Relaxed structures from a DFT study of Al(CH3)3 adsorbed on Al-terminated θ-CuAl2(001) precovered with 1.6 acac per nm²

They can include metastable forms and reference structures, such as a clean host or a free molecule. Learned potentials proposed many of the starting structures, and made any amorphous part.

A slab (Al81C18Cu30H30O6), relaxed in rev-vdW-DF2 with the first 60 atoms held:
165
Lattice="13.5152 0 0 0 13.5152 0 0 0 27.5" pbc="T T F"
Al 2.275 0.068 6
Al 5.474 0.428 6
Al 13.447 2.275 6
Al 3.131 2.635 6
Al 7.681 2.771 6
Al 10.88 3.131 6
Al 5.338 4.978 6
Al 8.537 5.338 6
Al 13.087 5.474 6
Al 2.771 5.834 6
Al 10.744 7.681 6
Al 0.428 8.041 6
Al 4.978 8.177 6
Al 8.177 8.537 6
Al 2.635 10.384 6
Al 5.834 10.744 6
Al 10.384 10.88 6
Al 0.068 11.24 6
Al 8.041 13.087 6
Al 11.24 13.447 6
Cu 0 0 7.218
Cu 9.461 1.352 7.218
Cu 5.406 2.703 7.218
Cu 1.352 4.055 7.218
Cu 10.812 5.406 7.218
Cu 6.758 6.758 7.218
Cu 2.703 8.109 7.218
Cu 12.164 9.461 7.218
Cu 8.109 10.812 7.218
Cu 4.055 12.164 7.218
Al 3.987 0.924 8.435
Al 7.186 1.284 8.435
Al 11.736 1.419 8.435
Al 1.419 1.779 8.435
Al 9.393 3.627 8.435
Al 12.591 3.987 8.435
Al 3.627 4.122 8.435
Al 6.826 4.482 8.435
Al 1.284 6.33 8.435
Al 4.482 6.69 8.435
Al 9.033 6.826 8.435
Al 12.232 7.186 8.435
Al 6.69 9.033 8.435
Al 9.889 9.393 8.435
Al 0.924 9.529 8.435
Al 4.122 9.889 8.435
Al 12.096 11.736 8.435
Al 1.779 12.096 8.435
Al 6.33 12.232 8.435
Al 9.529 12.591 8.435
Cu 0 0 9.653
Cu 9.461 1.352 9.653
Cu 5.406 2.703 9.653
Cu 1.352 4.055 9.653
Cu 10.812 5.406 9.653
Cu 6.758 6.758 9.653
Cu 2.703 8.109 9.653
Cu 12.164 9.461 9.653
Cu 8.109 10.812 9.653
Cu 4.055 12.164 9.653
Al 2.304 0.103 10.737
Al 7.701 2.789 10.749
Al 10.413 10.957 10.728
Al 13.442 2.265 10.833
Al 3.157 2.642 10.843
Al 10.899 3.112 10.803
Al 5.308 4.986 10.803
Al 8.538 5.31 10.751
Al 2.782 5.83 10.791
Al 10.676 7.7 10.834
Al 0.408 7.973 10.76
Al 5.011 8.162 10.814
Al 2.572 10.431 10.797
Al 5.866 10.733 10.813
Al 5.456 0.435 10.912
Al 13.085 5.417 10.861
Al 0.033 11.265 10.895
Al 8.018 13.099 10.861
Al 11.284 13.48 10.875
Al 8.096 8.559 10.965
Cu 0.028 0.005 12.1
Cu 10.819 5.407 12.149
Cu 6.752 6.725 12.072
Cu 2.717 8.097 12.135
Cu 12.181 9.452 12.131
Cu 8.116 10.812 12.125
Cu 4.119 12.158 12.126
Cu 9.533 1.31 12.196
Cu 5.372 2.696 12.153
Cu 1.366 4.025 12.151
Al 4.283 9.819 12.855
Al 7.233 1.329 13.015
Al 1.662 1.699 13.003
Al 12.515 3.733 13.04
Al 6.912 4.447 13.02
Al 12.388 7.13 13.038
Al 9.928 9.448 13.041
Al 0.967 9.565 12.998
Al 9.734 12.463 13.036
Al 9.399 3.609 13.119
Al 3.697 4.41 13.053
Al 1.352 6.301 13.145
Al 8.955 6.67 13.12
Al 1.919 12.336 13.155
Al 6.37 11.988 13.312
Al 4.644 6.928 13.382
Al 12.211 11.683 13.38
Al 4.121 0.819 13.456
Al 11.803 1.181 13.464
Al 6.592 9.185 14.041
O 9.349 8.114 14.224
O 1.241 10.955 14.237
O 6.662 0.068 14.254
O 5.556 7.663 14.933
O 6.251 10.974 14.892
C 13.496 11.48 14.984
C 5.425 0.413 15.056
C 8.189 8.513 15.141
O 12.088 0.679 15.292
H 6.052 2.486 15.335
H 9.319 2.848 15.466
H 8.895 13.017 15.46
H 0.609 2.428 15.6
H 12.873 9.465 15.554
H 9.178 10.396 15.594
C 0.469 12.742 15.621
C 13.379 0.428 15.749
C 6.395 6.93 15.749
H 5.296 5.089 15.767
C 7.698 7.286 15.829
C 5.364 11.463 15.845
C 5.781 1.604 15.938
C 5.008 12.767 15.886
H 10.862 3.565 16.022
C 13.149 10.426 16.022
C 8.804 9.501 16.116
H 1.463 12.667 16.088
H 4.259 9.657 16.211
C 10.059 2.857 16.293
C 0.541 1.618 16.352
C 9.424 13.047 16.431
C 5.758 5.797 16.478
H 8.359 6.735 16.511
H 6.623 1.36 16.61
H 4.912 1.884 16.555
H 12.284 10.773 16.61
H 9.947 12.084 16.556
Al 10.71 1.013 16.708
H 1.555 1.371 16.694
H 9.641 9.04 16.672
H 0.475 10.251 16.718
H 4.295 13.033 16.673
H 8.056 9.854 16.841
C 4.834 10.417 16.77
H 6.495 5.259 17.088
H 4.947 6.166 17.126
H 13.479 2.019 17.198
H 9.528 3.294 17.159
H 8.628 13.07 17.198
H 5.658 9.887 17.277
H 4.181 10.859 17.533
H 12.374 0.007 18.488
C 11.614 0.807 18.467
H 12.087 1.718 18.87
H 10.84 0.514 19.199

A slab (Al81C18Cu30H30O6), relaxed in rev-vdW-DF2 with the first 60 atoms held:
165
Lattice="13.5152 0 0 0 13.5152 0 0 0 27.5" pbc="T T F"
Al 2.275 0.068 6
Al 5.474 0.428 6
Al 13.447 2.275 6
Al 3.131 2.635 6
Al 7.681 2.771 6
Al 10.88 3.131 6
Al 5.338 4.978 6
Al 8.537 5.338 6
Al 13.087 5.474 6
Al 2.771 5.834 6
Al 10.744 7.681 6
Al 0.428 8.041 6
Al 4.978 8.177 6
Al 8.177 8.537 6
Al 2.635 10.384 6
Al 5.834 10.744 6
Al 10.384 10.88 6
Al 0.068 11.24 6
Al 8.041 13.087 6
Al 11.24 13.447 6
Cu 0 0 7.218
Cu 9.461 1.352 7.218
Cu 5.406 2.703 7.218
Cu 1.352 4.055 7.218
Cu 10.812 5.406 7.218
Cu 6.758 6.758 7.218
Cu 2.703 8.109 7.218
Cu 12.164 9.461 7.218
Cu 8.109 10.812 7.218
Cu 4.055 12.164 7.218
Al 3.987 0.924 8.435
Al 7.186 1.284 8.435
Al 11.736 1.419 8.435
Al 1.419 1.779 8.435
Al 9.393 3.627 8.435
Al 12.591 3.987 8.435
Al 3.627 4.122 8.435
Al 6.826 4.482 8.435
Al 1.284 6.33 8.435
Al 4.482 6.69 8.435
Al 9.033 6.826 8.435
Al 12.232 7.186 8.435
Al 6.69 9.033 8.435
Al 9.889 9.393 8.435
Al 0.924 9.529 8.435
Al 4.122 9.889 8.435
Al 12.096 11.736 8.435
Al 1.779 12.096 8.435
Al 6.33 12.232 8.435
Al 9.529 12.591 8.435
Cu 0 0 9.653
Cu 9.461 1.352 9.653
Cu 5.406 2.703 9.653
Cu 1.352 4.055 9.653
Cu 10.812 5.406 9.653
Cu 6.758 6.758 9.653
Cu 2.703 8.109 9.653
Cu 12.164 9.461 9.653
Cu 8.109 10.812 9.653
Cu 4.055 12.164 9.653
Al 2.304 0.103 10.737
Al 7.701 2.789 10.749
Al 10.413 10.957 10.728
Al 13.442 2.265 10.833
Al 3.157 2.642 10.843
Al 10.899 3.112 10.803
Al 5.308 4.986 10.802
Al 8.538 5.311 10.752
Al 2.782 5.83 10.791
Al 10.676 7.7 10.834
Al 0.408 7.973 10.76
Al 5.011 8.162 10.814
Al 2.572 10.432 10.797
Al 5.866 10.734 10.813
Al 5.456 0.435 10.912
Al 13.085 5.417 10.861
Al 0.033 11.265 10.895
Al 8.018 13.1 10.861
Al 11.284 13.48 10.876
Al 8.096 8.559 10.965
Cu 0.028 0.005 12.1
Cu 10.819 5.407 12.149
Cu 6.752 6.725 12.072
Cu 2.717 8.097 12.135
Cu 12.181 9.453 12.131
Cu 8.116 10.812 12.125
Cu 4.119 12.158 12.126
Cu 9.533 1.31 12.196
Cu 5.372 2.696 12.153
Cu 1.366 4.025 12.151
Al 4.284 9.819 12.855
Al 7.234 1.33 13.016
Al 1.662 1.7 13.003
Al 12.514 3.733 13.04
Al 6.911 4.447 13.021
Al 12.388 7.13 13.039
Al 9.928 9.448 13.042
Al 0.967 9.565 12.998
Al 9.733 12.463 13.037
Al 9.398 3.609 13.118
Al 3.697 4.41 13.053
Al 1.351 6.301 13.144
Al 8.955 6.671 13.12
Al 1.919 12.337 13.156
Al 6.37 11.989 13.312
Al 4.644 6.929 13.383
Al 12.212 11.684 13.38
Al 4.121 0.82 13.456
Al 11.803 1.181 13.465
Al 6.593 9.187 14.043
O 9.348 8.114 14.225
O 1.241 10.954 14.237
O 6.661 0.069 14.255
O 5.556 7.664 14.933
O 6.25 10.975 14.893
C 13.496 11.481 14.984
C 5.424 0.415 15.056
C 8.189 8.514 15.143
O 12.089 0.678 15.292
H 6.052 2.487 15.335
H 9.338 2.865 15.47
H 8.891 13.039 15.454
H 0.611 2.427 15.6
H 12.871 9.466 15.554
H 9.179 10.396 15.597
C 0.469 12.742 15.621
C 13.379 0.428 15.749
H 5.294 5.091 15.77
C 6.394 6.932 15.75
C 7.698 7.287 15.831
C 5.364 11.464 15.847
C 5.78 1.605 15.938
C 5.008 12.768 15.887
H 10.878 3.572 16.044
C 13.148 10.426 16.022
C 8.804 9.5 16.118
H 1.464 12.668 16.088
H 4.259 9.659 16.215
C 10.072 2.864 16.304
C 0.54 1.619 16.353
C 9.424 13.054 16.422
C 5.756 5.8 16.48
H 8.358 6.736 16.514
H 9.95 12.091 16.53
H 6.623 1.361 16.61
H 4.912 1.885 16.555
H 12.284 10.774 16.61
Al 10.712 1.015 16.711
H 1.553 1.371 16.698
H 9.641 9.039 16.674
H 0.474 10.25 16.717
H 4.297 13.034 16.675
H 8.057 9.853 16.844
C 4.835 10.419 16.772
H 6.492 5.263 17.092
H 4.944 6.17 17.127
H 13.475 2.021 17.196
H 9.534 3.295 17.169
H 8.632 13.063 17.194
H 5.66 9.888 17.278
H 4.185 10.861 17.537
C 11.616 0.797 18.469
H 12.373 13.509 18.486
H 12.092 1.704 18.876
H 10.841 0.503 19.2

A slab (Al81C18Cu30H30O6), relaxed in rev-vdW-DF2 with the first 60 atoms held:
165
Lattice="13.5152 0 0 0 13.5152 0 0 0 27.5" pbc="T T F"
Al 2.275 0.068 6
Al 5.474 0.428 6
Al 13.447 2.275 6
Al 3.131 2.635 6
Al 7.681 2.771 6
Al 10.88 3.131 6
Al 5.338 4.978 6
Al 8.537 5.338 6
Al 13.087 5.474 6
Al 2.771 5.834 6
Al 10.744 7.681 6
Al 0.428 8.041 6
Al 4.978 8.177 6
Al 8.177 8.537 6
Al 2.635 10.384 6
Al 5.834 10.744 6
Al 10.384 10.88 6
Al 0.068 11.24 6
Al 8.041 13.087 6
Al 11.24 13.447 6
Cu 0 0 7.218
Cu 9.461 1.352 7.218
Cu 5.406 2.703 7.218
Cu 1.352 4.055 7.218
Cu 10.812 5.406 7.218
Cu 6.758 6.758 7.218
Cu 2.703 8.109 7.218
Cu 12.164 9.461 7.218
Cu 8.109 10.812 7.218
Cu 4.055 12.164 7.218
Al 3.987 0.924 8.435
Al 7.186 1.284 8.435
Al 11.736 1.419 8.435
Al 1.419 1.779 8.435
Al 9.393 3.627 8.435
Al 12.591 3.987 8.435
Al 3.627 4.122 8.435
Al 6.826 4.482 8.435
Al 1.284 6.33 8.435
Al 4.482 6.69 8.435
Al 9.033 6.826 8.435
Al 12.232 7.186 8.435
Al 6.69 9.033 8.435
Al 9.889 9.393 8.435
Al 0.924 9.529 8.435
Al 4.122 9.889 8.435
Al 12.096 11.736 8.435
Al 1.779 12.096 8.435
Al 6.33 12.232 8.435
Al 9.529 12.591 8.435
Cu 0 0 9.653
Cu 9.461 1.352 9.653
Cu 5.406 2.703 9.653
Cu 1.352 4.055 9.653
Cu 10.812 5.406 9.653
Cu 6.758 6.758 9.653
Cu 2.703 8.109 9.653
Cu 12.164 9.461 9.653
Cu 8.109 10.812 9.653
Cu 4.055 12.164 9.653
Al 5.517 0.413 10.743
Al 13.374 2.315 10.718
Al 10.712 7.695 10.742
Al 3.1 2.543 10.786
Al 7.658 2.778 10.837
Al 2.798 5.87 10.804
Al 4.96 8.187 10.768
Al 8.173 8.524 10.816
Al 5.802 10.729 10.807
Al 10.397 10.908 10.798
Al 0.092 11.227 10.806
Al 10.837 3.157 10.882
Al 5.36 4.995 10.87
Al 8.495 5.35 10.862
Al 13.052 5.49 10.922
Al 0.42 8.07 10.92
Al 2.619 10.389 10.911
Al 8.075 13.101 10.877
Al 2.253 13.513 10.901
Al 11.23 13.451 10.852
Cu 0.013 0.005 12.085
Cu 1.362 4.073 12.097
Cu 6.729 6.791 12.079
Cu 12.133 9.447 12.092
Cu 8.089 10.844 12.128
Cu 4.039 12.147 12.071
Cu 5.341 2.754 12.16
Cu 10.754 5.419 12.172
Cu 2.657 8.169 12.203
Cu 9.447 1.322 12.268
Al 3.616 4.341 12.934
Al 11.874 1.6 13.01
Al 1.342 1.833 13.034
Al 9.133 3.715 13.007
Al 1.127 6.394 13.049
Al 6.507 9.142 13.001
Al 9.773 9.292 12.99
Al 6.329 12.389 13.006
Al 4.115 0.839 13.121
Al 12.1 11.747 13.057
Al 9.58 12.474 13.243
Al 7.078 1.399 13.258
Al 4.609 7.161 13.31
Al 11.645 7.37 13.326
Al 0.805 9.625 13.326
Al 12.635 4.064 13.375
Al 6.679 4.603 13.425
Al 8.863 6.732 13.383
Al 3.977 10.011 13.409
Al 1.766 12.128 13.368
O 2.633 1.181 14.217
O 4.199 5.583 14.206
Al 9.259 1.142 14.828
O 13.056 4.847 14.892
C 0.151 6.127 14.904
C 2.267 13.368 14.949
C 5.466 5.166 15.013
O 8.197 6.339 15.026
O 0.389 9.094 15.036
O 3.515 10.695 15.016
H 6.364 2.099 15.169
H 8.915 11.637 15.228
C 12.581 7.142 15.263
H 0.247 0.577 15.384
C 7.333 1.69 15.511
H 4.499 3.269 15.542
C 12.847 8.497 15.511
C 9.302 12.635 15.509
C 5.919 6.411 15.697
C 7.198 6.892 15.723
H 11.644 10.249 15.721
C 4.028 11.717 15.719
C 3.501 12.972 15.681
H 1.99 5.346 15.761
C 1.147 0.216 15.912
H 11.773 6.702 15.869
H 7.999 8.872 15.882
H 6.032 10.982 15.908
H 10.304 12.49 15.94
H 10.573 3.084 15.998
C 4.938 4.16 16.026
C 1.249 6.129 15.976
H 1.764 7.101 16.029
H 11.495 1.577 16.116
C 10.476 1.995 16.135
H 7.736 2.515 16.125
H 7.055 0.844 16.16
C 11.913 9.354 16.309
H 8.616 12.937 16.323
H 3.938 0.206 16.358
H 5.198 6.886 16.379
C 7.586 8.088 16.542
H 0.86 12.834 16.482
H 1.467 0.995 16.628
H 11.003 8.818 16.609
C 5.223 11.367 16.555
H 5.754 3.828 16.684
H 4.158 4.621 16.658
H 0.79 5.909 16.958
H 10.066 1.818 17.147
H 6.736 8.499 17.101
H 5.596 12.23 17.122
H 8.385 7.811 17.249
H 12.44 9.708 17.21
H 4.966 10.557 17.258

A slab (Al81C18Cu30H30O6), relaxed in rev-vdW-DF2 with the first 60 atoms held:
165
Lattice="13.5152 0 0 0 13.5152 0 0 0 27.5" pbc="T T F"
Al 2.275 0.068 6
Al 5.474 0.428 6
Al 13.447 2.275 6
Al 3.131 2.635 6
Al 7.681 2.771 6
Al 10.88 3.131 6
Al 5.338 4.978 6
Al 8.537 5.338 6
Al 13.087 5.474 6
Al 2.771 5.834 6
Al 10.744 7.681 6
Al 0.428 8.041 6
Al 4.978 8.177 6
Al 8.177 8.537 6
Al 2.635 10.384 6
Al 5.834 10.744 6
Al 10.384 10.88 6
Al 0.068 11.24 6
Al 8.041 13.087 6
Al 11.24 13.447 6
Cu 0 0 7.218
Cu 9.461 1.352 7.218
Cu 5.406 2.703 7.218
Cu 1.352 4.055 7.218
Cu 10.812 5.406 7.218
Cu 6.758 6.758 7.218
Cu 2.703 8.109 7.218
Cu 12.164 9.461 7.218
Cu 8.109 10.812 7.218
Cu 4.055 12.164 7.218
Al 3.987 0.924 8.435
Al 7.186 1.284 8.435
Al 11.736 1.419 8.435
Al 1.419 1.779 8.435
Al 9.393 3.627 8.435
Al 12.591 3.987 8.435
Al 3.627 4.122 8.435
Al 6.826 4.482 8.435
Al 1.284 6.33 8.435
Al 4.482 6.69 8.435
Al 9.033 6.826 8.435
Al 12.232 7.186 8.435
Al 6.69 9.033 8.435
Al 9.889 9.393 8.435
Al 0.924 9.529 8.435
Al 4.122 9.889 8.435
Al 12.096 11.736 8.435
Al 1.779 12.096 8.435
Al 6.33 12.232 8.435
Al 9.529 12.591 8.435
Cu 0 0 9.653
Cu 9.461 1.352 9.653
Cu 5.406 2.703 9.653
Cu 1.352 4.055 9.653
Cu 10.812 5.406 9.653
Cu 6.758 6.758 9.653
Cu 2.703 8.109 9.653
Cu 12.164 9.461 9.653
Cu 8.109 10.812 9.653
Cu 4.055 12.164 9.653
Al 2.289 0.115 10.733
Al 10.419 10.95 10.737
Al 13.436 2.27 10.817
Al 3.155 2.643 10.832
Al 7.711 2.787 10.774
Al 10.894 3.112 10.806
Al 5.308 4.988 10.817
Al 8.553 5.319 10.763
Al 2.788 5.839 10.801
Al 0.428 7.989 10.773
Al 2.612 10.42 10.839
Al 5.835 10.731 10.834
Al 5.463 0.427 10.89
Al 13.097 5.437 10.856
Al 10.719 7.684 10.851
Al 5.009 8.169 10.884
Al 8.183 8.528 10.856
Al 0.053 11.264 10.891
Al 8.018 13.079 10.852
Al 11.278 13.476 10.882
Cu 0.014 0.014 12.098
Cu 5.407 2.685 12.133
Cu 1.356 4.042 12.133
Cu 6.776 6.706 12.053
Cu 12.189 9.453 12.138
Cu 8.103 10.796 12.136
Cu 4.054 12.203 12.064
Cu 9.511 1.3 12.204
Cu 10.841 5.411 12.16
Cu 2.785 8.16 12.198
Al 7.198 1.205 13.001
Al 1.618 1.728 13.003
Al 12.527 3.727 13.031
Al 6.935 4.423 13.012
Al 12.438 7.124 13.049
Al 9.934 9.409 13.039
Al 0.968 9.577 13.011
Al 9.725 12.451 13.038
Al 9.424 3.598 13.136
Al 3.672 4.303 13.051
Al 4.312 9.937 13.083
Al 1.417 6.314 13.162
Al 8.952 6.571 13.21
Al 1.902 12.364 13.167
Al 6.828 8.865 13.28
Al 6.27 11.928 13.3
Al 4.085 0.888 13.398
Al 4.592 6.809 13.379
Al 12.205 11.689 13.375
Al 11.782 1.185 13.462
O 9.303 8.104 14.231
O 1.23 10.972 14.245
O 6.563 13.477 14.275
O 5.287 10.957 14.59
C 7.957 8.443 14.944
C 5.323 0.455 15.022
O 5.282 7.31 14.982
C 13.48 11.492 14.988
O 12.058 0.674 15.285
H 6.21 2.433 15.28
H 8.623 10.471 15.398
H 8.836 12.993 15.421
H 9.208 2.726 15.482
H 0.554 2.446 15.619
C 7.551 7.196 15.646
H 12.863 9.474 15.553
C 0.446 12.755 15.627
C 6.272 6.727 15.684
C 4.677 11.564 15.679
C 13.347 0.436 15.752
C 5.787 1.615 15.889
H 5.367 4.795 15.865
C 8.27 9.564 15.912
C 4.721 12.901 15.86
H 10.737 3.477 16.032
H 3.206 10.045 16.031
C 13.128 10.437 16.023
H 1.44 12.688 16.095
C 9.952 2.75 16.305
H 8.285 6.727 16.316
H 9.981 11.97 16.331
C 0.491 1.631 16.365
H 4.932 2.035 16.442
C 9.426 12.924 16.354
C 5.861 5.545 16.507
H 7.354 9.839 16.459
H 6.552 1.289 16.615
C 3.998 10.586 16.58
H 12.254 10.778 16.601
Al 10.662 0.922 16.695
H 1.506 1.392 16.711
H 9.034 9.258 16.65
H 0.445 10.267 16.73
H 4.218 13.273 16.758
H 4.712 9.827 16.94
H 6.719 5.079 17.011
H 13.419 2.018 17.209
H 9.418 3.172 17.177
H 8.68 12.833 17.165
H 5.117 5.85 17.261
H 3.542 11.088 17.443
C 11.563 0.707 18.454
H 12.337 13.435 18.465
H 12.02 1.621 18.867
H 10.795 0.392 19.181

A slab (Al81C18Cu30H30O6), relaxed in rev-vdW-DF2 with the first 60 atoms held:
165
Lattice="13.5152 0 0 0 13.5152 0 0 0 27.5" pbc="T T F"
Al 2.275 0.068 6
Al 5.474 0.428 6
Al 13.447 2.275 6
Al 3.131 2.635 6
Al 7.681 2.771 6
Al 10.88 3.131 6
Al 5.338 4.978 6
Al 8.537 5.338 6
Al 13.087 5.474 6
Al 2.771 5.834 6
Al 10.744 7.681 6
Al 0.428 8.041 6
Al 4.978 8.177 6
Al 8.177 8.537 6
Al 2.635 10.384 6
Al 5.834 10.744 6
Al 10.384 10.88 6
Al 0.068 11.24 6
Al 8.041 13.087 6
Al 11.24 13.447 6
Cu 0 0 7.218
Cu 9.461 1.352 7.218
Cu 5.406 2.703 7.218
Cu 1.352 4.055 7.218
Cu 10.812 5.406 7.218
Cu 6.758 6.758 7.218
Cu 2.703 8.109 7.218
Cu 12.164 9.461 7.218
Cu 8.109 10.812 7.218
Cu 4.055 12.164 7.218
Al 3.987 0.924 8.435
Al 7.186 1.284 8.435
Al 11.736 1.419 8.435
Al 1.419 1.779 8.435
Al 9.393 3.627 8.435
Al 12.591 3.987 8.435
Al 3.627 4.122 8.435
Al 6.826 4.482 8.435
Al 1.284 6.33 8.435
Al 4.482 6.69 8.435
Al 9.033 6.826 8.435
Al 12.232 7.186 8.435
Al 6.69 9.033 8.435
Al 9.889 9.393 8.435
Al 0.924 9.529 8.435
Al 4.122 9.889 8.435
Al 12.096 11.736 8.435
Al 1.779 12.096 8.435
Al 6.33 12.232 8.435
Al 9.529 12.591 8.435
Cu 0 0 9.653
Cu 9.461 1.352 9.653
Cu 5.406 2.703 9.653
Cu 1.352 4.055 9.653
Cu 10.812 5.406 9.653
Cu 6.758 6.758 9.653
Cu 2.703 8.109 9.653
Cu 12.164 9.461 9.653
Cu 8.109 10.812 9.653
Cu 4.055 12.164 9.653
Al 10.407 10.954 10.72
Al 2.298 0.086 10.76
Al 13.441 2.268 10.845
Al 7.701 2.787 10.756
Al 10.898 3.118 10.807
Al 5.313 4.987 10.804
Al 8.543 5.309 10.77
Al 2.786 5.829 10.788
Al 10.678 7.709 10.833
Al 0.406 7.97 10.757
Al 5.018 8.165 10.815
Al 2.563 10.441 10.775
Al 5.857 10.739 10.81
Al 5.449 0.438 10.917
Al 3.154 2.637 10.851
Al 13.085 5.424 10.85
Al 0.022 11.27 10.902
Al 8.008 13.099 10.858
Al 11.288 13.473 10.905
Al 8.098 8.564 10.964
Cu 0.043 0.001 12.081
Cu 1.376 4.04 12.148
Cu 10.809 5.424 12.148
Cu 6.769 6.724 12.078
Cu 2.725 8.09 12.125
Cu 12.191 9.459 12.125
Cu 8.085 10.808 12.127
Cu 4.083 12.172 12.129
Cu 9.518 1.297 12.189
Cu 5.372 2.708 12.153
Al 4.263 9.837 12.837
Al 7.226 1.342 13.027
Al 1.634 1.725 13.024
Al 12.531 3.804 13.049
Al 6.909 4.453 13.046
Al 12.383 7.139 13.037
Al 0.994 9.581 12.959
Al 9.715 12.441 13.026
Al 9.407 3.6 13.113
Al 3.706 4.431 13.057
Al 1.345 6.313 13.141
Al 8.984 6.761 13.103
Al 9.957 9.514 13.062
Al 6.346 12.031 13.298
Al 1.9 12.407 13.259
Al 4.102 0.839 13.435
Al 11.797 1.282 13.387
Al 4.661 6.951 13.376
Al 12.216 11.724 13.443
Al 6.618 9.252 14
O 9.363 8.189 14.25
O 1.286 10.92 14.225
O 6.647 0.097 14.282
O 5.574 7.754 14.893
O 6.209 11.007 14.873
C 5.381 0.434 15.045
O 12.122 0.417 14.956
C 0.013 11.38 14.995
C 8.197 8.62 15.149
H 5.995 2.507 15.348
H 12.975 9.309 15.44
H 9.18 10.529 15.579
C 13.235 0.276 15.688
H 9.08 0.892 15.721
C 0.423 12.622 15.704
H 0.306 2.337 15.802
H 5.314 5.205 15.821
C 6.386 7.059 15.766
C 5.306 11.481 15.816
C 5.684 1.629 15.939
H 11.472 3.798 15.878
C 7.686 7.422 15.875
C 4.95 12.785 15.863
C 13.206 10.254 15.963
C 8.802 9.636 16.108
H 4.169 9.687 16.134
H 10.384 5.165 16.208
H 1.272 12.549 16.398
C 0.135 1.48 16.479
H 4.774 1.916 16.492
C 5.713 5.964 16.517
C 10.786 4.226 16.626
H 8.322 6.904 16.604
H 12.321 10.53 16.557
H 4.217 13.044 16.633
H 6.474 1.389 16.671
H 9.637 9.19 16.678
H 0.531 10.071 16.659
C 4.752 10.424 16.714
C 9.353 1.078 16.775
H 8.042 9.986 16.822
H 10.354 0.634 16.899
H 1.05 1.292 17.055
H 4.85 6.361 17.077
H 12.843 1.781 17.166
Al 9.359 2.997 17.205
H 6.405 5.479 17.215
H 5.562 9.868 17.215
H 8.643 0.511 17.398
H 11.393 4.517 17.504
H 4.1 10.862 17.48
H 7.005 3.402 18.25
C 8.042 3.671 18.509
H 8.086 4.758 18.67
H 8.241 3.192 19.485
